Relaxed structures: Im-3m W(110) on P4/mmm MnGa(101)

7 cells of W(110) on 2 of MnGa(101), with [1-1-1] along [010]; the film is strained by +3.8% and −1.3% in the plane and −0.7% along its normal. The learned potential PET-MAD placed the film on the substrate, for up to three pairs of terminations. DFT then relaxed up to 6 Å on each side of the interface, with the rest of the substrate held and the rest of the film rigid, and the same atoms of each slab alone.

The interface (Ga24Mn24W42), relaxed in r2SCAN+rVV10:
90
Lattice="2.7659 0 0 0 18.2915 0 0 0 38.4" pbc="T T F"
Mn 0 0.781 7.038
Ga 1.383 3.067 7.038
Mn 0 5.354 7.038
Ga 1.383 7.64 7.038
Mn 0 9.927 7.038
Ga 1.383 12.213 7.038
Mn 0 14.499 7.038
Ga 1.383 16.786 7.038
Ga 1.383 0.167 9.241
Mn 0 2.454 9.241
Ga 1.383 4.74 9.241
Mn 0 7.027 9.241
Ga 1.383 9.313 9.241
Mn 0 11.6 9.241
Ga 1.383 13.886 9.241
Mn 0 16.172 9.241
Ga 1.383 1.84 11.444
Mn 0 4.127 11.444
Ga 1.383 6.413 11.444
Mn 0 8.7 11.444
Ga 1.383 10.986 11.444
Mn 0 13.273 11.444
Ga 1.383 15.559 11.444
Mn 0 17.845 11.444
Mn 0.01 1.234 13.617
Ga 1.383 3.52 13.611
Mn 2.759 5.816 13.636
Ga 1.387 17.233 13.635
Ga 1.381 8.105 13.662
Mn 0.007 10.382 13.722
Ga 1.387 12.662 13.702
Mn 0 14.944 13.654
Ga 1.418 0.637 15.796
Mn 0.007 2.893 15.771
Ga 1.349 5.165 15.801
Mn 2.746 7.484 15.843
Mn 0.01 16.664 15.829
Ga 1.345 14.397 15.882
Ga 1.426 9.776 15.978
Mn 0.026 12.104 15.969
Mn 0.121 0.218 18
Ga 1.386 2.346 17.969
Mn 2.62 4.471 17.989
Ga 1.311 6.667 18.012
Ga 1.429 16.336 18.044
Mn 0.223 8.948 18.203
Ga 1.383 11.448 18.246
Mn 2.453 13.934 18.199
W 0.007 2.295 20.28
W 0.889 4.971 20.312
W 1.893 17.938 20.331
W 1.595 7.618 20.409
W 2.357 10.173 20.411
W 0.408 12.738 20.412
W 1.175 15.296 20.403
W 0.973 1.004 22.522
W 1.802 3.62 22.515
W 2.6 6.231 22.572
W 0.607 8.85 22.606
W 1.383 11.459 22.614
W 2.16 14.063 22.604
W 0.172 16.679 22.575
W 0.003 2.314 24.755
W 0.802 4.916 24.766
W 1.596 7.527 24.79
W 2.376 10.148 24.802
W 0.394 12.768 24.803
W 1.175 15.387 24.791
W 1.97 18.001 24.768
W 0.99 1.006 27.002
W 1.78 3.619 27.002
W 2.571 6.232 27.002
W 0.595 8.845 27.002
W 1.385 11.459 27.002
W 2.176 14.072 27.002
W 0.2 16.685 27.002
W 0.005 2.311 29.214
W 0.795 4.924 29.214
W 1.585 7.537 29.214
W 2.375 10.15 29.214
W 0.4 12.764 29.214
W 1.19 15.377 29.214
W 1.98 17.99 29.214
W 0.993 1.002 31.346
W 1.783 3.615 31.346
W 2.573 6.228 31.346
W 0.598 8.841 31.346
W 1.388 11.454 31.346
W 2.178 14.067 31.346
W 0.203 16.68 31.346

The strained slab of Im-3m W(110) alone (W42), relaxed in r2SCAN+rVV10:
42
Lattice="2.7659 0 0 0 18.2915 0 0 0 24" pbc="T T F"
W 0.001 2.326 6.529
W 0.791 4.939 6.528
W 1.582 7.552 6.529
W 2.372 10.165 6.529
W 0.397 12.778 6.529
W 1.187 15.391 6.529
W 1.977 18.005 6.529
W 0.988 1.021 8.666
W 1.778 3.634 8.666
W 2.568 6.247 8.666
W 0.593 8.86 8.666
W 1.383 11.473 8.666
W 2.173 14.086 8.666
W 0.198 16.7 8.666
W 0 2.328 10.893
W 0.79 4.941 10.893
W 1.581 7.554 10.893
W 2.371 10.167 10.893
W 0.395 12.78 10.893
W 1.185 15.393 10.893
W 1.976 18.006 10.893
W 0.987 1.022 13.11
W 1.778 3.635 13.11
W 2.568 6.248 13.11
W 0.592 8.861 13.11
W 1.383 11.474 13.11
W 2.173 14.087 13.11
W 0.197 16.7 13.11
W 0.002 2.327 15.322
W 0.792 4.94 15.322
W 1.582 7.553 15.322
W 2.373 10.166 15.322
W 0.397 12.779 15.322
W 1.187 15.392 15.322
W 1.978 18.005 15.322
W 0.99 1.018 17.454
W 1.78 3.631 17.454
W 2.571 6.244 17.454
W 0.595 8.857 17.454
W 1.385 11.47 17.454
W 2.175 14.083 17.454
W 0.2 16.696 17.454
